Relaxed structures: I41/amd HfSiO4(110) on Pm-3m BaSnO3(100)

3 cells of HfSiO4(110) on 5 of BaSnO3(100), with [001] along [011]; the film is strained by +4.8% and −2.2% in the plane and −1.9% along its normal. The learned potential PET-MAD placed the film on the substrate, for up to three pairs of terminations. DFT then relaxed up to 6 Å on each side of the interface, with the rest of the substrate held and the rest of the film rigid, and the same atoms of each slab alone.

The interface (25 Ba, 24 Hf, 171 O, 24 Si and 25 Sn atoms), relaxed in r2SCAN+rVV10:
269
Lattice="4.1233 4.1233 0 -12.3698 8.2465 0 0 0 51.84" pbc="T T F"
O -2.065 2.06 6.784
O 2.059 2.06 6.784
O -6.188 6.183 6.784
O -2.065 6.183 6.784
O -6.188 10.307 6.784
Ba -4.122 4.122 6.908
Ba 0.001 4.122 6.908
Ba -12.368 8.245 6.908
Ba -8.245 8.245 6.908
Ba -4.122 8.245 6.908
Sn -2.063 2.059 8.823
O 0 2.06 8.844
Sn 2.061 2.059 8.823
O -2.061 4.122 8.845
O 2.062 4.122 8.845
O -8.246 6.183 8.844
Sn -6.186 6.183 8.823
O -4.123 6.183 8.844
Sn -2.063 6.183 8.823
O 0 6.183 8.844
O -10.308 8.245 8.845
O -6.184 8.245 8.845
O -2.061 8.245 8.845
O -8.247 10.306 8.844
Sn -6.186 10.306 8.823
O -2.063 2.062 10.894
O 2.061 2.062 10.894
Ba -4.126 4.12 10.923
Ba -0.003 4.12 10.923
Ba 4.121 4.12 10.923
O -6.186 6.185 10.894
O -2.063 6.185 10.894
Ba -8.249 8.244 10.923
Ba -4.126 8.244 10.923
O -6.186 10.309 10.894
Sn -2.062 2.062 12.957
O 0 2.062 12.957
Sn 2.062 2.062 12.957
O -6.185 4.123 12.957
O -2.062 4.123 12.957
O 2.062 4.123 12.957
O -8.247 6.185 12.957
Sn -6.185 6.185 12.957
O -4.123 6.185 12.957
Sn -2.062 6.185 12.957
O 0 6.185 12.957
O -10.308 8.246 12.957
O -6.185 8.246 12.957
O -8.246 10.308 12.957
Sn -6.185 10.308 12.957
Ba 0 0 15.019
O -2.062 2.062 15.019
O 2.062 2.062 15.019
Ba -4.123 4.123 15.019
Ba 0 4.123 15.019
O -6.185 6.185 15.019
O -2.062 6.185 15.019
Ba -8.246 8.246 15.019
Ba -4.123 8.246 15.019
O -6.185 10.308 15.019
Sn -2.062 2.062 17.08
O 0 2.062 17.08
Sn 2.062 2.062 17.08
O -6.185 4.123 17.08
O -2.062 4.123 17.08
O 2.062 4.123 17.08
O -8.247 6.185 17.08
Sn -6.185 6.185 17.08
O -4.123 6.185 17.08
Sn -2.062 6.185 17.08
O 0 6.185 17.08
O -10.308 8.246 17.08
O -6.185 8.246 17.08
O -8.246 10.308 17.08
Sn -6.185 10.308 17.08
Ba 0 0 19.142
O -2.062 2.062 19.142
O 2.062 2.062 19.142
Ba -4.123 4.123 19.142
Ba 0 4.123 19.142
O -6.185 6.185 19.142
O -2.062 6.185 19.142
Ba -8.246 8.246 19.142
Ba -4.123 8.246 19.142
O -6.185 10.308 19.142
Sn -2.058 2.057 21.222
O -0.003 2.06 21.177
Sn 2.047 2.067 21.212
O -6.16 4.125 21.182
O -2.047 4.118 21.204
O 2.075 4.12 21.184
O -8.24 6.179 21.198
Sn -6.169 6.187 21.197
O -4.121 6.219 21.15
Sn -2.059 6.181 21.191
O -0.004 6.197 21.234
O -10.329 8.246 21.197
O -6.202 8.256 21.181
O -8.248 10.277 21.234
Sn -6.192 10.311 21.191
O -2.241 6.138 23.24
Ba -8.285 8.23 23.216
Ba -4.1 8.271 23.156
O -2.054 1.976 23.299
O 2.048 2.094 23.285
Ba -4.065 4.095 23.253
Ba 0.013 4.125 23.329
Ba 4.072 4.149 23.252
O -6.153 6.214 23.262
O -6.06 10.386 23.264
O -6.218 4.188 24.889
O -6.124 8.226 24.894
O 0.015 2.013 25.039
O 0.06 6.234 25.114
O -8.409 10.385 25.105
Sn -1.971 6.299 25.245
O -1.949 4.237 25.286
Sn -6.003 6.183 25.345
Sn -6.455 10.188 25.252
Sn -2.033 2.192 25.426
O -10.204 8.051 25.406
Sn -10.379 10.133 25.381
O 2.037 4.239 26.033
O -4.101 6.029 26.006
O -7.539 6.321 26.546
O -5.747 9.671 27.088
O -2.191 6.982 27.174
O -1.323 2.062 27.418
O 1.596 2.181 27.382
O -3.718 3.628 27.496
O -8.253 8.884 27.478
Si 0.14 2.131 28.115
Hf 2.215 4.189 28.146
Hf -8.621 6.972 28.092
Hf -3.293 5.497 28.189
Si -1.015 7.508 28.178
Si -6.85 9.132 28.192
O -5.301 4.891 28.844
O 0.037 0.712 28.906
O 0.288 3.548 28.909
O -6.656 7.67 28.916
O -1.27 6.261 29.178
O -6.59 10.375 29.169
O -7.92 5.566 29.513
O -4.06 6.948 29.492
O -9.304 11.064 29.548
O 1.413 5.558 29.576
O -9.559 8.299 29.641
O -2.439 4.214 29.65
Si -2.555 2.801 30.436
Hf -6.001 6.267 30.389
Si -3.927 8.318 30.375
Si -9.439 9.702 30.422
Hf -0.493 4.865 30.48
Hf -7.363 11.768 30.452
O -2.554 8.431 31.228
O -3.888 2.68 31.338
O -1.161 2.904 31.25
O -5.281 8.184 31.253
O -10.835 9.619 31.25
O -8.104 9.838 31.33
O -4.597 5.446 31.815
O -7.379 7.061 31.83
O 0.885 4.069 31.864
O 3.611 4.327 31.853
O -1.858 5.686 31.891
O -10.127 6.821 31.89
Hf 0.19 2.134 32.708
Si 2.253 4.195 32.709
Si -3.244 5.57 32.709
Si -8.742 6.944 32.709
Hf -1.185 7.631 32.708
Hf -6.682 9.006 32.708
O -1.734 1.434 33.572
O 2.112 2.835 33.575
O -3.385 4.21 33.575
O -3.108 6.932 33.572
O -8.606 8.306 33.572
O -4.76 9.707 33.575
O -0.637 3.523 34.115
O -6.135 4.898 34.115
O -0.359 6.245 34.12
O -5.857 7.62 34.12
O -11.354 8.994 34.12
O -7.509 10.396 34.115
Hf -2.557 2.823 34.983
Si -0.496 4.883 34.983
Si -5.994 6.257 34.983
Hf -3.932 8.32 34.983
Hf -9.429 9.695 34.983
Si -7.369 11.755 34.983
O -1.852 4.736 35.853
O 0.861 5.029 35.851
O -7.35 6.111 35.853
O -4.637 6.404 35.851
O -10.135 7.778 35.851
O -8.725 11.608 35.853
O -1.164 1.986 36.385
O 1.548 2.281 36.387
O -3.949 3.655 36.387
O -2.538 7.483 36.385
O -8.036 8.858 36.385
O -5.324 9.153 36.387
Si 0.192 2.134 37.256
Hf 2.251 4.195 37.255
Hf -3.246 5.57 37.255
Hf -8.744 6.944 37.255
Si -1.183 7.631 37.256
Si -6.68 9.006 37.256
O 0.051 0.774 38.122
O 0.328 3.496 38.119
O -5.17 4.87 38.119
O -1.324 6.271 38.122
O -6.821 7.646 38.122
O -6.544 10.368 38.119
O -2.421 4.184 38.667
O -7.918 5.558 38.667
O 1.424 5.585 38.662
O -4.073 6.959 38.662
O -9.571 8.334 38.662
O -9.293 11.056 38.667
Si -2.558 2.821 39.53
Hf -0.496 4.884 39.53
Hf -5.993 6.259 39.53
Si -3.932 8.319 39.53
Si -9.43 9.693 39.53
Hf -7.368 11.756 39.53
O -3.919 2.693 40.395
O -1.196 2.949 40.393
O -5.293 8.191 40.395
O -2.57 8.447 40.393
O -10.791 9.565 40.395
O -8.068 9.821 40.393
O 0.892 4.066 40.939
O 3.616 4.326 40.941
O -4.606 5.44 40.939
O -1.882 5.701 40.941
O -10.103 6.814 40.939
O -7.379 7.075 40.941
Hf 0.189 2.135 41.83
Si 2.254 4.195 41.788
Si -3.244 5.569 41.788
Si -8.742 6.944 41.788
Hf -1.185 7.633 41.83
Hf -6.683 9.007 41.83
O -1.766 1.453 42.635
O 2.144 2.816 42.637
O -3.354 4.191 42.637
O -3.14 6.95 42.635
O -8.638 8.325 42.635
O -4.728 9.688 42.637
O -0.468 3.503 43.303
O -5.965 4.878 43.303
O -0.531 6.269 43.312
O -6.028 7.644 43.312
O -11.526 9.018 43.312
O -7.34 10.375 43.303
Hf -2.558 2.82 43.955
Hf -3.933 8.318 43.955
Hf -9.43 9.692 43.955
Si -0.497 4.883 44.256
Si -5.995 6.257 44.256
Si -7.369 11.755 44.256
O -1.84 4.386 45.045
O 0.851 5.373 45.041
O -7.338 5.76 45.045
O -4.646 6.748 45.041
O -10.144 8.122 45.041
O -8.712 11.258 45.045

The strained slab of I41/amd HfSiO4(110) alone (24 Hf, 96 O and 24 Si atoms), relaxed in r2SCAN+rVV10:
144
Lattice="4.1233 4.1233 0 -12.3698 8.2465 0 0 0 32" pbc="T T F"
O -1.166 1.661 7.091
O 1.545 2.614 7.093
O -3.953 3.988 7.093
O -2.541 7.158 7.091
O -8.038 8.533 7.091
O -5.328 9.486 7.093
Si 0.188 2.138 7.871
Si -1.186 7.636 7.87
Si -6.684 9.01 7.871
Hf 2.25 4.2 8.158
Hf -3.248 5.574 8.158
Hf -8.746 6.949 8.158
O 0.214 0.753 8.814
O 0.161 3.526 8.811
O -5.337 4.9 8.811
O -1.16 6.25 8.814
O -6.658 7.625 8.814
O -6.711 10.398 8.811
O -2.449 4.208 9.487
O -7.946 5.582 9.488
O 1.45 5.568 9.486
O -4.048 6.942 9.486
O -9.546 8.317 9.486
O -9.321 11.08 9.487
Si -2.561 2.826 10.332
Hf -0.498 4.887 10.297
Hf -5.996 6.261 10.297
Si -3.935 8.323 10.332
Si -9.433 9.698 10.332
Hf -7.371 11.759 10.297
O -3.925 2.701 11.179
O -1.195 2.95 11.177
O -5.3 8.199 11.179
O -2.569 8.447 11.177
O -10.797 9.573 11.179
O -8.067 9.821 11.177
O 0.888 4.072 11.725
O 3.614 4.327 11.727
O -4.61 5.446 11.725
O -1.884 5.701 11.727
O -10.107 6.821 11.725
O -7.381 7.076 11.727
Hf 0.187 2.138 12.59
Si 2.251 4.2 12.591
Si -3.247 5.574 12.591
Si -8.745 6.949 12.591
Hf -1.187 7.636 12.59
Hf -6.685 9.01 12.59
O -1.736 1.439 13.454
O 2.11 2.84 13.457
O -3.388 4.214 13.457
O -3.111 6.937 13.454
O -8.608 8.311 13.454
O -4.762 9.712 13.457
O -0.64 3.528 13.997
O -6.138 4.903 13.997
O -0.362 6.25 14.002
O -5.859 7.624 14.002
O -11.357 8.999 14.002
O -7.512 10.4 13.997
Hf -2.56 2.827 14.864
Si -0.499 4.888 14.865
Si -5.997 6.262 14.865
Hf -3.934 8.325 14.864
Hf -9.432 9.7 14.864
Si -7.371 11.76 14.865
O -1.855 4.741 15.734
O 0.858 5.034 15.733
O -7.353 6.115 15.734
O -4.639 6.409 15.733
O -10.137 7.783 15.733
O -8.727 11.613 15.734
O -1.166 1.99 16.267
O 1.546 2.286 16.268
O -3.952 3.66 16.268
O -2.541 7.488 16.267
O -8.038 8.863 16.267
O -5.326 9.158 16.268
Si 0.189 2.139 17.137
Hf 2.249 4.2 17.137
Hf -3.249 5.574 17.137
Hf -8.747 6.949 17.137
Si -1.185 7.636 17.137
Si -6.683 9.011 17.137
O 0.048 0.778 18.004
O 0.326 3.501 18.001
O -5.172 4.875 18.001
O -1.326 6.276 18.004
O -6.824 7.65 18.004
O -6.547 10.373 18.001
O -2.423 4.188 18.548
O -7.921 5.563 18.548
O 1.422 5.59 18.544
O -4.076 6.964 18.544
O -9.574 8.339 18.544
O -9.295 11.06 18.548
Si -2.561 2.826 19.412
Hf -0.498 4.889 19.411
Hf -5.996 6.263 19.411
Si -3.935 8.324 19.412
Si -9.433 9.698 19.412
Hf -7.37 11.761 19.411
O -3.921 2.698 20.276
O -1.199 2.954 20.275
O -5.296 8.195 20.276
O -2.573 8.452 20.275
O -10.793 9.57 20.276
O -8.071 9.826 20.275
O 0.89 4.07 20.82
O 3.613 4.331 20.823
O -4.608 5.445 20.82
O -1.884 5.705 20.823
O -10.106 6.819 20.82
O -7.382 7.08 20.823
Hf 0.187 2.14 21.711
Si 2.251 4.2 21.669
Si -3.247 5.574 21.669
Si -8.744 6.949 21.669
Hf -1.188 7.638 21.711
Hf -6.685 9.012 21.711
O -1.768 1.457 22.517
O 2.141 2.821 22.519
O -3.356 4.195 22.519
O -3.143 6.955 22.517
O -8.64 8.329 22.517
O -4.731 9.693 22.519
O -0.47 3.508 23.184
O -5.968 4.882 23.184
O -0.533 6.274 23.194
O -6.031 7.648 23.194
O -11.529 9.023 23.194
O -7.342 10.38 23.184
Hf -2.561 2.825 23.837
Hf -3.935 8.323 23.837
Hf -9.433 9.697 23.837
Si -0.5 4.888 24.137
Si -5.997 6.262 24.137
Si -7.372 11.76 24.137
O -1.843 4.39 24.927
O 0.849 5.378 24.922
O -7.34 5.765 24.927
O -4.649 6.752 24.922
O -10.147 8.127 24.922
O -8.715 11.262 24.927

The interface (25 Ba, 24 Hf, 171 O, 24 Si and 25 Sn atoms), relaxed in r2SCAN+rVV10:
269
Lattice="4.1233 4.1233 0 -12.3698 8.2465 0 0 0 53.76" pbc="T T F"
Sn -2.063 2.06 7.393
O -0.001 2.059 7.374
Sn 2.06 2.06 7.393
O -6.182 4.121 7.374
O -2.059 4.122 7.374
O 2.064 4.122 7.374
O -8.248 6.182 7.374
Sn -6.187 6.184 7.393
O -4.124 6.182 7.374
Sn -2.063 6.184 7.393
O -0.001 6.182 7.374
O -10.306 8.245 7.374
O -6.182 8.245 7.374
O -8.248 10.306 7.374
Sn -6.187 10.307 7.393
O -2.062 2.061 9.419
O 2.062 2.061 9.419
Ba -4.125 4.12 9.366
Ba -0.002 4.12 9.366
Ba 4.122 4.12 9.366
O -6.185 6.184 9.419
O -2.062 6.184 9.419
Ba -8.248 8.243 9.366
Ba -4.125 8.243 9.366
O -6.185 10.307 9.419
Sn -2.061 2.06 11.481
O 0.001 2.061 11.475
O -6.183 4.122 11.476
O -2.059 4.122 11.476
O 2.064 4.122 11.476
O -8.246 6.184 11.475
Sn -6.184 6.183 11.481
O -4.123 6.185 11.475
Sn -2.061 6.183 11.481
O 0.001 6.184 11.475
O -10.306 8.245 11.476
O -6.183 8.245 11.476
Sn -10.307 10.306 11.481
O -8.246 10.308 11.475
Sn -6.184 10.306 11.481
Ba 0 0 13.536
O -2.062 2.062 13.536
O 2.062 2.062 13.536
Ba -4.123 4.123 13.536
Ba 0 4.123 13.536
O -6.185 6.185 13.536
O -2.062 6.185 13.536
Ba -8.246 8.246 13.536
Ba -4.123 8.246 13.536
O -6.185 10.308 13.536
Sn -2.062 2.062 15.597
O 0 2.062 15.597
Sn 2.062 2.062 15.597
O -6.185 4.123 15.597
O -2.062 4.123 15.597
O 2.062 4.123 15.597
O -8.247 6.185 15.597
Sn -6.185 6.185 15.597
O -4.123 6.185 15.597
Sn -2.062 6.185 15.597
O 0 6.185 15.597
O -10.308 8.246 15.597
O -6.185 8.246 15.597
O -8.246 10.308 15.597
Sn -6.185 10.308 15.597
Ba 0 0 17.659
O -2.062 2.062 17.659
O 2.062 2.062 17.659
Ba -4.123 4.123 17.659
Ba 0 4.123 17.659
O -6.185 6.185 17.659
O -2.062 6.185 17.659
Ba -8.246 8.246 17.659
Ba -4.123 8.246 17.659
O -6.185 10.308 17.659
Sn -2.062 2.062 19.721
O 0 2.062 19.721
Sn 2.062 2.062 19.721
O -6.185 4.123 19.721
O -2.062 4.123 19.721
O 2.062 4.123 19.721
O -8.247 6.185 19.721
Sn -6.185 6.185 19.721
O -4.123 6.185 19.721
Sn -2.062 6.185 19.721
O 0 6.185 19.721
O -10.308 8.246 19.721
O -6.185 8.246 19.721
O -8.246 10.308 19.721
Sn -6.185 10.308 19.721
Ba 4.113 4.123 21.746
Ba -8.234 8.246 21.747
O -2.085 2.069 21.79
O 2.053 2.076 21.764
Ba -4.124 4.123 21.774
Ba -0.018 4.124 21.77
O -6.162 6.176 21.792
O -2.062 6.185 21.802
Ba -4.105 8.245 21.771
O -6.174 10.292 21.765
O -10.307 8.246 23.73
O -0.025 2.042 23.814
O 2.038 4.099 23.813
O -8.22 6.204 23.819
O -6.159 8.269 23.818
Sn -10.323 10.29 23.824
O -8.245 10.307 23.803
Sn -6.167 10.326 23.827
Sn -2.085 2.033 23.875
O -6.188 4.131 23.889
O -2.058 4.111 23.884
Sn -6.161 6.21 23.88
O -4.105 6.184 23.854
Sn -2.062 6.182 23.91
O -0.018 6.181 23.856
Ba -8.237 8.303 25.718
Ba -8.252 12.32 25.713
Ba -0.021 4.013 25.803
Ba -4.122 4.119 25.782
Ba -4.101 8.344 25.803
O -10.329 10.227 25.846
O -2.078 1.965 25.916
O -6.164 6.279 25.922
O -6.162 10.394 25.852
O -2.064 6.176 25.994
O 0.104 2.299 28.379
O 2.854 3.23 28.398
O -5.436 3.708 28.42
O -2.722 4.45 28.418
O -8.278 5.837 28.379
O -6.899 9.039 28.397
Si 1.485 2.72 29.145
Si -5.534 9.548 29.149
Si -4.077 4.075 29.23
Hf -2.021 6.141 29.343
Hf -0.625 0.709 29.462
Hf -7.543 7.432 29.453
O 1.423 4.095 30.098
O -4.066 5.479 30.112
O -9.636 6.825 30.074
O 0.029 6.792 30.108
O -5.472 8.173 30.101
O -10.901 9.567 30.073
O -1.23 4.785 30.742
O -2.816 7.49 30.741
O -1.461 2.032 30.77
O -6.707 6.115 30.768
O -8.321 8.857 30.77
O -8.091 11.655 30.774
Si -1.349 3.419 31.605
Si -6.819 4.731 31.606
Hf 0.72 5.445 31.578
Hf -4.764 6.824 31.578
Hf -10.267 8.196 31.581
Si -8.206 10.255 31.599
O -2.713 3.278 32.449
O -5.454 4.869 32.448
O -9.571 10.135 32.45
O -6.84 10.378 32.448
O 0.019 3.522 32.452
O -4.064 8.748 32.453
O 0.718 0.768 33.005
O 2.114 4.633 33.004
O -3.386 6.012 33.009
O -0.656 6.256 33.011
O -8.883 7.377 33.003
O -6.156 7.633 33.006
Si -0.647 0.637 33.868
Hf 1.413 2.698 33.867
Hf -4.085 4.073 33.867
Si -2.021 6.134 33.868
Si -7.519 7.509 33.868
Hf -5.459 9.57 33.867
O -0.51 1.999 34.731
O 3.336 3.4 34.734
O -2.162 4.774 34.734
O -7.66 6.149 34.734
O -1.885 7.497 34.731
O -7.383 8.871 34.731
O -3.259 2.687 35.279
O 0.586 4.088 35.274
O -4.912 5.463 35.274
O -4.634 8.184 35.279
O -10.131 9.559 35.279
O -6.286 10.96 35.274
Hf -1.334 3.387 36.142
Hf -6.832 4.762 36.142
Si 0.727 5.447 36.142
Si -4.771 6.822 36.142
Si -10.269 8.196 36.142
Hf -8.206 10.259 36.142
O -2.039 1.471 37.01
O -0.629 5.301 37.012
O -6.127 6.675 37.012
O -3.414 6.968 37.01
O -11.625 8.05 37.012
O -8.911 8.343 37.01
O 0.059 2.55 37.544
O 2.772 2.845 37.546
O -5.438 3.925 37.544
O -2.726 4.22 37.546
O -8.224 5.594 37.546
O -6.813 9.422 37.544
Hf -0.649 0.637 38.414
Si 1.415 2.698 38.415
Si -4.083 4.073 38.415
Hf -2.023 6.134 38.414
Hf -7.521 7.509 38.414
Si -5.457 9.57 38.415
O 1.274 1.338 39.281
O 1.551 4.061 39.278
O -3.947 5.435 39.278
O -9.444 6.81 39.278
O -0.101 6.836 39.281
O -5.598 8.21 39.281
O -1.476 2.026 39.821
O -1.198 4.748 39.826
O -6.695 6.123 39.826
O -2.85 7.524 39.821
O -8.348 8.899 39.821
O -8.07 11.62 39.826
Si -1.335 3.386 40.689
Si -6.833 4.76 40.689
Hf 0.728 5.449 40.689
Hf -4.77 6.823 40.689
Hf -10.268 8.198 40.689
Si -8.207 10.258 40.689
O -2.696 3.258 41.554
O 0.027 3.514 41.552
O -5.471 4.888 41.552
O -4.07 8.755 41.554
O -9.568 10.13 41.554
O -6.845 10.386 41.552
O 0.716 0.768 42.1
O 2.115 4.63 42.098
O -3.382 6.005 42.098
O -0.659 6.265 42.1
O -8.88 7.379 42.098
O -6.156 7.64 42.1
Si -0.646 0.636 42.947
Si -2.021 6.134 42.947
Si -7.518 7.508 42.947
Hf 1.412 2.7 42.989
Hf -4.085 4.074 42.989
Hf -5.46 9.572 42.989
O -0.542 2.017 43.794
O 3.367 3.381 43.796
O -2.131 4.755 43.796
O -7.628 6.13 43.796
O -1.917 7.515 43.794
O -7.415 8.889 43.794
O -3.431 2.711 44.471
O 0.755 4.068 44.462
O -4.742 5.442 44.462
O -4.805 8.208 44.471
O -10.303 9.583 44.471
O -6.117 10.94 44.462
Hf -1.335 3.385 45.114
Hf -6.833 4.759 45.114
Hf -8.207 10.257 45.114
Si 0.726 5.447 45.415
Si -4.771 6.822 45.415
Si -10.269 8.196 45.415
O -2.049 1.815 46.2
O -0.617 4.95 46.204
O -6.115 6.325 46.204
O -3.423 7.312 46.2
O -8.921 8.687 46.2
O -7.489 11.822 46.204
